Relaxed surfaces of La3Li3As4 (I-43d)

Miller indices refer to the conventional cell with roughly a = 9.3 Å. A slab's termination, or an adsorbate's site, needn't be the most stable one. Unless it was free, the lattice is the bulk crystal's, which may come from another functional.

A (211) slab (24 As, 18 La and 18 Li atoms), relaxed in r2SCAN with the first 20 atoms held:
60
Lattice="8.2709 0 0 0 13.5063 0 0 0 26.3809" pbc="T T F"
As 2.399 7.63 11.719
La 7.582 9.286 11.738
La 3.446 10.974 11.738
As 6.534 12.63 11.719
La 4.825 1.688 12.225
La 0.689 5.065 12.225
Li 4.825 8.441 12.225
Li 0.689 11.818 12.225
Li 2.068 2.532 12.713
Li 6.203 4.221 12.713
As 2.399 0 13.238
As 6.534 6.753 13.238
As 7.913 2.5 13.668
As 3.777 4.253 13.668
Li 0.689 7.597 13.687
Li 4.825 12.662 13.687
As 1.074 10.13 14.175
As 5.209 10.13 14.175
La 3.446 7.597 14.662
La 7.582 12.662 14.662
As 7.693 1.094 7.752
As 3.558 5.659 7.752
Li 5.658 7.047 7.954
Li 1.523 13.213 7.954
La 4.332 2.823 8.215
La 0.197 3.93 8.215
Li 7.457 9.009 8.607
Li 3.321 11.251 8.607
La 2.317 8.246 8.792
La 6.452 12.014 8.792
As 3.814 0.038 9.258
As 7.95 6.715 9.258
As 5.086 9.346 9.47
As 0.95 10.913 9.47
Li 6.179 1.083 9.702
Li 2.043 5.67 9.702
As 2.384 3.369 10.341
As 6.52 3.384 10.341
La 0.665 0.966 10.85
La 4.801 5.787 10.85
As 5.198 0.973 15.344
As 1.063 5.78 15.344
La 2.411 2.151 15.644
La 6.547 4.602 15.644
Li 7.687 1.821 16.171
Li 3.551 4.932 16.171
La 7.207 8.839 16.201
La 3.072 11.42 16.201
As 5.05 6.796 17.079
As 0.915 13.464 17.079
As 1.701 8.997 17.593
As 5.837 11.263 17.593
La 5.621 0.998 18.145
La 1.486 5.755 18.145
As 3.469 3.296 18.181
As 7.604 3.457 18.181
Li 4.221 8.977 18.182
Li 0.085 11.283 18.182
Li 1.296 1.957 18.723
Li 5.431 4.796 18.723

A (110) slab (32 As, 24 La and 24 Li atoms), relaxed in r2SCAN with the first 32 atoms held:
80
Lattice="9.5504 0 0 0 13.5063 0 0 0 29.1463" pbc="T T F"
La 7.163 4.221 12.041
Li 4.775 5.909 12.041
La 2.388 10.974 12.041
Li 0 12.662 12.041
As 7.783 0.877 12.885
As 0.62 4.253 12.885
As 3.008 7.63 12.885
As 5.395 11.007 12.885
La 4.775 0.844 13.729
Li 2.388 2.532 13.729
La 0 7.597 13.729
Li 7.163 9.286 13.729
As 1.768 0 13.762
As 6.543 6.753 13.762
La 3.581 5.065 14.573
Li 8.357 5.065 14.573
Li 3.581 11.818 14.573
La 8.357 11.818 14.573
Li 7.163 0.844 15.417
La 0 2.532 15.417
As 6.543 3.377 15.385
Li 2.388 7.597 15.417
La 4.775 9.286 15.417
As 1.768 10.13 15.385
As 3.008 2.5 16.261
As 0.62 5.876 16.261
As 7.783 9.253 16.261
As 5.395 12.63 16.261
Li 4.775 4.221 17.106
La 7.163 5.909 17.106
Li 0 10.974 17.106
La 2.388 12.662 17.106
Li 3.162 5.655 7.716
Li 9.486 1.599 8.08
La 3.049 12.167 8.221
As 1.807 3.502 8.432
Li 6.89 7.245 8.415
As 6.479 10.296 8.648
Li 8.943 4.454 8.901
La 4.682 3.01 9.059
La 9.29 9.723 9.072
As 2.794 9.576 9.435
As 0.484 12.757 9.366
As 7.573 2.383 9.523
As 5.005 5.937 9.495
As 8.87 6.879 10.164
Li 4.759 11.04 10.312
La 7.153 12.716 10.286
As 4.14 0.108 10.398
La 2.044 5.587 10.676
La 1.214 1.73 10.995
Li 1.297 8.4 11.109
La 5.87 8.439 11.08
Li 5.986 1.645 11.264
As 4.136 3.374 12.043
As 8.945 10.152 12.042
As 8.911 0.003 17.103
As 4.17 6.731 17.105
Li 1.211 1.732 17.882
Li 6.073 8.483 18.037
La 1.095 8.444 18.066
La 5.989 1.646 18.151
La 6.82 11.296 18.47
As 8.916 3.268 18.749
Li 9.534 5.843 18.834
La 2.377 4.167 18.86
As 4.095 10.004 18.982
As 2.798 0.994 19.623
As 7.569 7.307 19.711
As 0.23 10.946 19.651
As 5.26 4.126 19.78
La 9.457 0.367 20.087
La 4.515 7.16 20.074
Li 4.167 12.429 20.245
As 1.703 6.587 20.498
Li 2.115 9.638 20.732
As 6.582 13.381 20.715
La 7.825 4.716 20.926
Li 4.71 1.778 21.067
Li 7.937 11.228 21.43

A (310) slab (32 As, 24 La and 24 Li atoms), relaxed in r2SCAN with the first 29 atoms held:
80
Lattice="9.5504 0 0 -4.7752 15.1005 0 0 0 27.7204" pbc="T T F"
La 2.388 1.888 12.35
La 4.775 5.663 12.35
As 0.62 11.296 12.365
As 8.93 1.118 12.698
As 6.543 8.668 12.698
Li -3.581 14.346 12.728
La 1.194 14.346 12.728
As 1.768 4.922 12.757
As 4.155 12.473 12.757
As 5.395 2.294 13.091
La 0 7.928 13.105
La -2.388 11.703 13.105
Li 7.163 6.418 13.86
As 3.008 8.276 13.875
Li 4.775 10.193 13.86
La -1.194 3.775 14.238
Li 3.581 3.775 14.238
Li 7.163 1.133 14.615
Li 0 12.458 14.615
As -1.768 14.375 14.601
As 5.395 5.256 15.385
La 2.388 10.948 15.37
La 4.775 14.723 15.37
As 1.768 2.628 15.719
Li 1.194 8.305 15.748
La 5.969 8.305 15.748
As -0.62 10.178 15.719
As -0.62 6.432 15.777
As 1.768 13.983 15.777
Li -0.555 3.136 7.237
As 7.776 5.05 7.992
Li 0.242 9.076 8.026
Li 5.046 9.852 8.004
Li 5.164 5.158 8.335
La 3.207 1.101 8.5
As -1.898 10.34 8.467
As 3.409 11.728 8.848
As 0.584 2.192 9.242
La 0.199 12.316 9.324
Li -3.457 11.95 9.421
As 1.459 15.055 9.504
La 1.413 5.21 9.579
La -2.307 7.388 9.637
As 4.178 7.104 9.675
As 4.023 3.422 9.879
La 7.08 2.971 10.083
La 4.333 14.545 10.058
As 0.701 8.093 10.222
As -2.046 14.178 10.654
Li 4.783 1.246 10.918
Li -0.997 9.84 10.865
La 3.375 9.651 11.032
Li 2.532 12.36 11.04
Li 0.015 3.393 11.559
Li 2.402 7.054 11.67
As 7.847 5.317 11.754
La 4.791 2.03 16.243
La 2.545 5.649 16.153
As 5.297 11.192 16.287
Li 2.394 0.396 16.848
As 7.751 2.278 16.824
Li -0.106 4.182 17.01
Li 3.794 12.809 17.402
La -0.88 13.037 17.396
Li -2.269 10.108 17.681
As 2.51 8.27 17.825
Li 0.828 10.117 17.908
La 6.663 4.93 18.036
As -4.186 14.499 18.339
As 3.873 4.279 18.594
La -0.246 7.305 18.675
La 2.396 15.022 18.679
As 4.192 0.495 18.781
La 1.452 2.332 18.799
As 1.793 12.081 18.774
As 6.393 8.08 18.863
La 4.202 10.262 18.957
Li 4.084 6.776 19.126
As -0.206 4.645 19.533
Li 4.72 2.53 19.968

A (411) slab (40 As, 30 La and 30 Li atoms), relaxed in r2SCAN with the first 42 atoms held:
100
Lattice="13.5063 0 0 -6.7532 14.3256 0 0 0 28.0317" pbc="T T F"
As 6.753 3.803 11.792
Li 0.844 5.571 11.759
La -4.221 12.734 11.759
Li 10.974 0 12.322
As 3.377 5.334 12.333
La 5.909 7.163 12.322
As 11.007 2.594 12.582
As 7.63 9.757 12.582
Li -1.688 11.54 12.603
La 5.065 11.54 12.603
Li 5.909 1.592 12.885
La -2.532 8.755 12.885
As 6.753 14.15 12.918
La 0.844 3.183 13.448
Li 2.532 10.346 13.448
As 3.377 1.354 13.459
As -0.877 5.778 13.707
La 1.688 7.561 13.729
Li 8.441 7.561 13.729
As 2.5 12.941 13.707
La 9.286 4.775 14.01
As 0 10.17 14.043
Li 7.597 11.938 14.01
Li 4.221 6.367 14.573
As -3.377 11.701 14.584
La -0.844 13.53 14.573
As 7.63 1.798 14.833
As 4.253 8.961 14.833
Li -1.688 3.581 14.855
La 5.065 3.581 14.855
La 10.974 0.796 15.136
Li -0.844 7.959 15.136
As 6.753 6.191 15.169
Li 2.532 2.388 15.699
As -3.377 7.721 15.71
La 7.597 9.55 15.699
As 2.5 4.982 15.958
As 5.876 12.145 15.958
La -5.065 13.928 15.98
Li 1.688 13.928 15.98
Li 7.597 3.979 16.261
La 2.532 11.142 16.261
Li 4.356 1.996 7.573
As 0.997 11.453 8.075
As 4.069 4.379 8.306
Li 1.768 13.906 8.284
Li -4.931 12.434 8.387
As 6.792 1.461 8.572
La 6.87 4.408 8.587
La 3.841 11.054 8.625
Li -0.364 9.505 8.761
La -1.416 13.183 8.787
As 2.615 0.225 9.204
As 5.927 7.351 9.275
La 2.804 6.794 9.621
As 6.669 11.65 9.593
La 8.341 9.116 9.766
Li -2.247 7.994 9.926
La 12.949 0.409 9.961
As 3.466 13.474 10.141
As -2.51 10.539 10.198
As 0.773 3.263 10.463
Li 5.039 5.194 10.522
As 0.03 7.585 10.534
Li 5.631 9.478 10.454
La 4.041 2.488 10.628
La -1.579 4.954 10.827
Li 9.015 4.164 11.111
As 3.352 9.422 11.196
La 0.969 11.255 11.164
As 9.395 6.616 11.253
La 8.302 1.074 11.491
Li 1.695 1.177 11.55
As -0.945 13.716 11.606
As -0.002 2.269 16.369
As 10.238 3.974 16.652
La -0.533 5.528 16.692
La -1.986 10.344 16.825
As 0.566 8.263 17.114
Li 5.073 9.858 17.171
As 4.263 1.592 17.339
As -0.024 12.611 17.435
La 8.522 6.27 17.815
La 3.45 7.333 17.806
As 3.388 14.314 17.939
La 7.406 1.426 17.96
Li 11.34 2.222 18.032
As -4.428 11.891 18.112
Li -2.37 13.499 18.252
As 6.594 8.372 18.403
La 2.11 3.262 18.45
La 5.584 12.424 18.733
Li 5.04 3.694 18.879
Li 1.053 9.874 18.919
As 3.464 10.465 19.002
As 7.36 4.033 19.125
Li 2.027 12.588 19.095
Li 8.261 9.923 19.256
As 3.356 5.313 19.844
Li 5.838 6.114 19.957
